Relaxed surfaces of BiPaCl8 (Pnma)

Miller indices refer to the conventional cell with roughly a = 13.3 Å, b = 14.0 Å, c = 6.8 Å. A slab's termination, or an adsorbate's site, needn't be the most stable one. Unless it was free, the lattice is the bulk crystal's, which may come from another functional.

A (100) slab (4 Bi, 32 Cl and 4 Pa atoms), relaxed in r2SCAN+rVV10 with the first 14 atoms held:
40
Lattice="6.7612 0 0 0 14.1538 0 0 0 30.3299" pbc="T T F"
Cl 5.228 1.81 12.656
Cl 5.228 5.267 12.656
Bi 0.622 10.615 13.786
Cl 0.813 7.759 14.202
Cl 0.813 13.472 14.202
Cl 2.729 3.538 14.466
Cl 2.9 10.615 14.651
Cl 6.281 3.538 15.679
Cl 6.11 10.615 15.864
Cl 4.194 0.682 16.128
Cl 4.194 6.395 16.128
Bi 4.003 3.538 16.544
Cl 1.848 8.887 17.674
Cl 1.848 12.344 17.674
Cl 0.378 3.538 7.521
Cl 3.749 3.538 8.915
Cl 5.92 0.691 9.418
Cl 5.92 6.386 9.418
Bi 6.051 3.538 9.688
Cl 1.521 8.879 10.914
Cl 1.521 12.352 10.914
Cl 1.8 1.746 11.499
Cl 1.8 5.331 11.499
Pa 0.002 0.011 11.807
Pa 0.002 7.066 11.807
Cl 4.963 8.82 12.113
Cl 4.963 12.411 12.113
Cl 1.583 1.743 18.217
Cl 1.583 5.334 18.217
Pa 3.383 7.088 18.523
Pa 3.383 14.142 18.523
Cl 5.181 8.823 18.831
Cl 5.181 12.408 18.831
Cl 4.902 1.802 19.416
Cl 4.902 5.275 19.416
Bi 2.671 10.615 20.642
Cl 2.539 7.768 20.912
Cl 2.539 13.463 20.912
Cl 0.368 10.615 21.415
Cl 3.758 10.615 22.809

A (101) slab (8 Bi, 64 Cl and 8 Pa atoms), relaxed in r2SCAN+rVV10 with the first 36 atoms held:
80
Lattice="14.1538 0 0 0 15.0375 0 0 0 29.2777" pbc="T T F"
Cl 0.682 11.094 11.97
Cl 6.395 11.094 11.97
Bi 3.538 11.551 11.953
Cl 1.81 7.527 12.607
Cl 5.267 7.527 12.607
Cl 3.538 2.163 12.862
Cl 10.615 2.406 12.931
Bi 3.538 4.592 13.065
Cl 8.819 7.183 13.082
Cl 12.412 7.183 13.082
Cl 0.682 4.306 13.423
Cl 6.395 4.306 13.423
Cl 8.887 13.53 13.37
Cl 12.344 13.53 13.37
Cl 1.742 14.117 13.377
Cl 5.335 14.117 13.377
Cl 10.615 10.356 13.789
Cl 3.538 10.268 14.025
Cl 10.615 4.932 15.253
Cl 3.538 4.843 15.488
Cl 8.819 1.083 15.901
Cl 12.412 1.083 15.901
Cl 1.81 1.67 15.908
Cl 5.267 1.67 15.908
Cl 7.759 10.894 15.855
Cl 13.472 10.894 15.855
Cl 1.742 8.017 16.195
Cl 5.335 8.017 16.195
Bi 10.615 10.608 16.213
Cl 3.538 12.794 16.347
Cl 10.615 13.036 16.416
Cl 8.887 7.673 16.671
Cl 12.344 7.673 16.671
Bi 10.615 3.649 17.325
Cl 7.759 4.106 17.308
Cl 13.472 4.106 17.308
Cl 10.615 7.314 7.695
Cl 10.615 1.818 9.197
Cl 7.759 7.878 9.838
Cl 13.471 7.878 9.838
Cl 8.823 13.089 9.868
Cl 12.407 13.089 9.868
Cl 1.812 13.702 9.862
Cl 5.265 13.702 9.862
Cl 1.756 5.008 10.15
Cl 5.321 5.008 10.15
Bi 10.615 7.613 10.102
Cl 10.615 10.045 10.195
Cl 3.538 9.772 10.284
Cl 8.879 4.641 10.606
Cl 12.352 4.641 10.606
Bi 10.615 0.594 11.3
Cl 7.76 1.067 11.307
Cl 13.47 1.067 11.307
Pa 7.082 6.083 11.62
Pa 14.149 6.083 11.62
Pa 0.001 13.6 11.619
Pa 7.076 13.6 11.619
Pa -0.001 1.599 17.658
Pa 7.078 1.599 17.658
Pa 0.005 9.116 17.658
Pa 7.072 9.116 17.658
Cl 0.683 14.133 17.971
Cl 6.394 14.133 17.971
Bi 3.538 14.606 17.977
Cl 1.802 10.559 18.672
Cl 5.275 10.559 18.672
Cl 10.615 5.428 18.994
Cl 3.538 5.155 19.083
Cl 8.833 10.192 19.128
Cl 12.398 10.192 19.128
Bi 3.538 7.586 19.176
Cl 8.889 1.498 19.415
Cl 12.342 1.498 19.415
Cl 1.746 2.11 19.409
Cl 5.331 2.11 19.409
Cl 0.683 7.322 19.44
Cl 6.394 7.322 19.44
Cl 3.538 13.382 20.08
Cl 3.538 7.886 21.582

A (001) slab (8 Bi, 64 Cl and 8 Pa atoms), relaxed in r2SCAN+rVV10 with the first 40 atoms held:
80
Lattice="14.1538 0 0 0 13.4318 0 0 0 31.442" pbc="T T F"
Cl 1.742 13.104 12.228
Cl 5.335 13.104 12.228
Cl 8.887 12.583 12.498
Cl 12.344 12.583 12.498
Cl 7.759 2.395 13.217
Cl 13.472 2.395 13.217
Bi 10.615 1.979 13.408
Cl 3.538 9.375 13.38
Cl 10.615 9.56 13.55
Pa 0 0 14.031
Pa 7.077 0 14.031
Cl 3.538 3.872 14.511
Cl 10.615 4.057 14.682
Bi 3.538 11.453 14.653
Cl 0.682 11.037 14.844
Cl 6.395 11.037 14.844
Cl 1.81 0.849 15.563
Cl 5.267 0.849 15.563
Cl 8.819 7.043 15.608
Cl 12.412 7.043 15.608
Cl 8.819 0.327 15.834
Cl 12.412 0.327 15.834
Cl 1.81 7.565 15.879
Cl 5.267 7.565 15.879
Cl 0.682 4.321 16.598
Cl 6.395 4.321 16.598
Bi 3.538 4.737 16.789
Cl 10.615 10.773 16.76
Cl 3.538 10.588 16.931
Pa 0 6.716 17.411
Pa 7.077 6.716 17.411
Cl 10.615 2.844 17.892
Bi 10.615 8.695 18.034
Cl 3.538 2.659 18.062
Cl 7.759 9.111 18.225
Cl 13.472 9.111 18.225
Cl 8.887 5.867 18.944
Cl 12.344 5.867 18.944
Cl 1.742 6.388 19.214
Cl 5.335 6.388 19.214
Cl 3.538 3.818 7.723
Cl 8.831 6.938 8.896
Cl 12.4 6.938 8.896
Cl 1.806 7.567 9.149
Cl 5.271 7.567 9.149
Cl 0.695 4.285 9.888
Cl 6.382 4.285 9.888
Cl 10.615 10.671 9.948
Bi 3.538 4.638 10.006
Pa 0.013 6.684 10.688
Pa 7.064 6.684 10.688
Cl 10.615 2.816 11.116
Cl 3.538 2.513 11.187
Bi 10.615 8.643 11.293
Cl 7.77 9.069 11.498
Cl 13.46 9.069 11.498
Cl 8.861 5.83 12.233
Cl 12.37 5.83 12.233
Cl 1.755 6.375 12.487
Cl 5.322 6.375 12.487
Cl 1.755 13.091 18.955
Cl 5.322 13.091 18.955
Cl 8.861 12.546 19.209
Cl 12.37 12.546 19.209
Cl 7.77 2.353 19.944
Cl 13.46 2.353 19.944
Bi 10.615 1.927 20.149
Cl 3.538 9.229 20.255
Cl 10.615 9.532 20.326
Pa 0.013 13.399 20.754
Pa 7.064 13.399 20.754
Bi 3.538 11.354 21.436
Cl 10.615 3.955 21.494
Cl 0.695 11.001 21.554
Cl 6.382 11.001 21.554
Cl 1.806 0.851 22.293
Cl 5.271 0.851 22.293
Cl 8.831 0.223 22.546
Cl 12.4 0.223 22.546
Cl 3.538 10.534 23.719

A (201) slab (12 Bi, 96 Cl and 12 Pa atoms), relaxed in r2SCAN+rVV10 with the first 84 atoms held:
120
Lattice="14.1538 0 0 0 19.0595 0 0 0 34.8109" pbc="T T F"
Cl 1.742 8.084 12.431
Cl 5.335 8.084 12.431
Cl 10.615 4.86 12.515
Cl 8.887 17.214 12.77
Cl 12.344 17.214 12.77
Cl 8.887 7.908 12.992
Cl 12.344 7.908 12.992
Pa 0 9.594 13.47
Pa 7.077 9.594 13.47
Cl 1.81 11.279 13.948
Cl 5.267 11.279 13.948
Cl 1.81 1.973 14.17
Cl 5.267 1.973 14.17
Cl 10.615 14.338 14.173
Cl 8.819 1.414 14.349
Cl 12.412 1.414 14.349
Cl 3.538 14.328 14.424
Cl 8.819 11.104 14.508
Cl 12.412 11.104 14.508
Cl 7.759 4.728 14.726
Cl 13.472 4.728 14.726
Bi 10.615 4.299 14.887
Bi 3.538 8.641 15.312
Cl 0.682 8.483 15.742
Cl 6.395 8.483 15.742
Cl 3.538 17.46 15.826
Cl 10.615 17.712 15.815
Pa 0 2.463 15.852
Pa 7.077 2.463 15.852
Cl 3.538 6.273 15.889
Cl 10.615 6.524 15.878
Cl 7.759 15.501 15.962
Cl 13.472 15.501 15.962
Bi 10.615 15.344 16.392
Bi 3.538 0.626 16.817
Cl 0.682 0.197 16.978
Cl 6.395 0.197 16.978
Cl 1.742 12.881 17.196
Cl 5.335 12.881 17.196
Cl 10.615 9.656 17.28
Cl 1.742 3.511 17.355
Cl 5.335 3.511 17.355
Cl 8.887 2.952 17.534
Cl 12.344 2.952 17.534
Cl 3.538 9.647 17.531
Cl 8.887 12.705 17.756
Cl 12.344 12.705 17.756
Pa 0 14.391 18.234
Pa 7.077 14.391 18.234
Cl 1.81 16.076 18.712
Cl 5.267 16.076 18.712
Cl 10.615 0.075 18.938
Cl 1.81 6.77 18.935
Cl 5.267 6.77 18.935
Cl 8.819 6.211 19.114
Cl 12.412 6.211 19.114
Cl 3.538 0.065 19.189
Cl 8.819 15.901 19.273
Cl 12.412 15.901 19.273
Cl 7.759 9.524 19.491
Cl 13.472 9.524 19.491
Bi 10.615 9.096 19.652
Bi 3.538 13.438 20.077
Cl 0.682 13.28 20.507
Cl 6.395 13.28 20.507
Cl 3.538 3.197 20.591
Cl 10.615 3.449 20.58
Pa 0 7.259 20.617
Pa 7.077 7.259 20.617
Cl 10.615 11.321 20.643
Cl 7.759 1.239 20.727
Cl 13.472 1.239 20.727
Cl 3.538 11.07 20.654
Bi 10.615 1.081 21.157
Bi 3.538 5.423 21.582
Cl 0.682 4.994 21.743
Cl 6.395 4.994 21.743
Cl 1.742 17.678 21.961
Cl 5.335 17.678 21.961
Cl 1.742 8.308 22.12
Cl 5.335 8.308 22.12
Cl 8.887 7.749 22.299
Cl 12.344 7.749 22.299
Cl 3.538 14.444 22.296
Cl 10.615 0.128 7.719
Cl 10.615 9.486 9.375
Cl 1.796 16.205 9.388
Cl 5.281 16.205 9.388
Cl 8.831 15.642 9.605
Cl 12.4 15.642 9.605
Cl 7.763 18.964 9.957
Cl 13.467 18.964 9.957
Bi 10.615 18.613 10.077
Cl 10.615 12.875 10.872
Cl 10.615 1.787 11.027
Cl 3.538 12.63 11.042
Pa 7.088 16.703 11.085
Pa 14.143 16.703 11.085
Cl 7.758 10.716 11.207
Cl 13.473 10.716 11.207
Bi 10.615 10.541 11.559
Bi 3.538 14.853 12.044
Cl 0.688 14.456 12.24
Cl 6.389 14.456 12.24
Cl 1.75 17.78 12.55
Cl 5.327 17.78 12.55
Cl 8.882 17.475 22.545
Cl 12.349 17.475 22.545
Pa 0.007 0.12 22.999
Pa 7.07 0.12 22.999
Cl 1.8 1.811 23.488
Cl 5.277 1.811 23.488
Cl 8.833 1.609 24.046
Cl 12.398 1.609 24.046
Cl 3.538 4.918 23.961
Bi 3.538 18.197 24.97
Cl 0.685 18.073 25.273
Cl 6.392 18.073 25.273
Cl 3.538 15.927 25.83
Cl 3.538 0.355 27.066

A (111) slab (8 Bi, 64 Cl and 8 Pa atoms), relaxed in r2SCAN+rVV10 with the first 34 atoms held:
80
Lattice="15.6858 0 0 -2.9143 14.7524 0 0 0 29.7538" pbc="T T F"
Cl 6.871 0.711 12.665
Pa 9.857 5.046 12.848
Pa 8.4 12.422 12.848
Cl 12.843 9.381 13.03
Cl -1.872 13.562 13.305
Cl 9.366 10.06 13.438
Cl 7.508 5.706 13.51
Cl 5 8.446 13.455
Cl -0.238 5.026 13.596
Cl 6.106 11.899 13.748
Cl 1.523 8.306 14.234
Cl 10.829 6.713 14.466
Bi 11.861 11.019 14.543
Cl 1.449 13.62 14.692
Cl 5.488 3.013 14.801
Cl 10.122 3.29 14.774
Cl 9.195 13.107 15.148
Cl 13.331 1.74 15.379
Cl 2.851 5.285 15.427
Cl 2.279 1.537 15.571
Bi 12.782 4.107 15.566
Pa 0.557 6.307 15.625
Pa -0.9 13.684 15.625
Bi 4.018 8.508 15.684
Cl -1.165 11.078 15.68
Cl 13.949 7.33 15.823
Cl 3.469 10.875 15.871
Cl 4.691 14.26 16.102
Cl 11.312 9.602 16.449
Cl 6.678 9.325 16.476
Cl 12.437 13.748 16.558
Bi 4.939 1.596 16.707
Cl 5.971 5.902 16.784
Cl -0.409 4.309 17.016
Cl 0.984 11.106 7.768
Cl 7.979 5.878 7.903
Cl 2.654 2.541 8.129
Cl 4.422 5.869 8.653
Cl 4.336 11.214 9.135
Cl 8.335 0.406 9.25
Cl -2.259 14.083 9.746
Cl 5.669 2.866 10.037
Cl 6.496 8.51 10.031
Bi 0.218 1.678 10.123
Pa 3.438 3.986 10.081
Bi 7.034 6.154 10.121
Pa 1.953 11.018 10.075
Cl 2.21 13.734 10.118
Cl 1.068 4.901 10.161
Cl 2.08 8.513 10.224
Cl 7.597 11.765 10.544
Cl 9.585 6.889 10.966
Cl -0.327 11.187 11.099
Bi 4.749 13.725 11.117
Cl 8.915 3.436 11.163
Cl 2.395 1.965 11.592
Cl 10.733 12.856 11.941
Cl 14.521 1.555 12.108
Cl 4.112 5.243 12.129
Cl 12.223 4.456 12.158
Cl 10.431 0.025 12.32
Cl 2.996 11.292 12.392
Cl 10.708 0.761 17.38
Cl 9.253 6.955 17.738
Cl 1.314 7.54 17.686
Cl 7.451 2.563 17.823
Cl 11.823 4.133 17.806
Cl 0.101 13.806 17.951
Pa 8.443 0.237 18.346
Cl 3.956 3.189 18.256
Pa 6.93 7.559 18.478
Cl 10.254 11.81 18.818
Cl 4.5 8.291 18.934
Cl 6.651 12.572 18.863
Cl 3.328 14.324 19.355
Bi 8.918 13.53 19.848
Cl 7.791 9.352 20.024
Cl 6.876 5.8 20.266
Cl 9.386 0.893 20.612
Cl 8.613 12.509 22.014

A (011) slab (8 Bi, 64 Cl and 8 Pa atoms), relaxed in r2SCAN+rVV10 with the first 50 atoms held:
80
Lattice="13.4318 0 0 0 15.6858 0 0 0 32.0277" pbc="T T F"
Cl 0.849 5.765 12.36
Cl 5.867 13.608 12.36
Cl 11.037 4.437 12.523
Cl 9.111 12.28 12.523
Pa 0 3.471 12.963
Pa 6.716 11.314 12.963
Cl 2.395 2.505 13.403
Cl 4.321 10.348 13.403
Cl 12.583 1.178 13.566
Cl 7.565 9.021 13.566
Cl 5.867 1.042 13.851
Bi 11.453 6.933 13.927
Cl 0.849 8.885 13.851
Bi 8.695 14.776 13.927
Cl 3.872 6.871 14.055
Cl 2.844 14.714 14.055
Cl 9.111 1.749 14.986
Cl 11.037 9.592 14.986
Cl 6.388 4.363 15.138
Cl 9.375 6.384 15.076
Cl 0.327 12.206 15.138
Cl 10.773 14.227 15.076
Cl 13.104 4.266 15.341
Cl 7.043 12.109 15.341
Pa 6.716 2.014 16.014
Pa 0 9.857 16.014
Cl 6.388 7.605 16.687
Cl 0.327 15.448 16.687
Cl 13.104 7.508 16.89
Cl 7.043 15.351 16.89
Cl 4.321 2.279 17.042
Cl 2.659 5.488 16.951
Cl 2.395 10.122 17.042
Cl 4.057 13.331 16.951
Cl 10.588 5 17.973
Cl 9.56 12.843 17.973
Bi 4.737 4.939 18.101
Bi 1.979 12.782 18.101
Cl 7.565 2.986 18.177
Cl 12.583 10.829 18.177
Cl 0.849 2.851 18.461
Cl 5.867 10.694 18.461
Cl 11.037 1.523 18.624
Cl 9.111 9.366 18.624
Pa 0 0.557 19.064
Pa 6.716 8.4 19.064
Cl 4.321 7.434 19.504
Cl 2.395 15.277 19.504
Cl 7.565 6.106 19.667
Cl 12.583 13.949 19.667
Cl 5.759 3.882 7.821
Cl 9.178 4.786 9.016
Cl 6.395 7.221 9.118
Pa 6.831 4.807 9.884
Cl 0.357 2.59 10.601
Cl 6.478 10.526 10.581
Cl 3.914 0.486 10.795
Cl 2.764 8.349 10.779
Cl 7.007 2.516 10.893
Cl 4.366 5.139 11.004
Cl 9.623 0.044 11.885
Bi 4.815 7.668 11.928
Cl 10.629 7.916 11.861
Bi 1.932 0.18 12.135
Cl 7.544 5.836 12.12
Cl 0.828 6.036 19.908
Bi 8.647 11.691 19.892
Bi 11.531 4.204 20.099
Cl 2.907 11.827 20.143
Cl 3.913 3.955 20.166
Cl 11.082 6.732 21.024
Cl 0.291 9.356 21.135
Cl 9.48 3.523 21.249
Cl 10.63 11.385 21.233
Cl 13.194 1.345 21.446
Cl 7.073 9.281 21.427
Pa 0.116 7.064 22.144
Cl 13.111 4.651 22.909
Cl 2.462 7.085 23.011
Cl 12.475 7.989 24.207
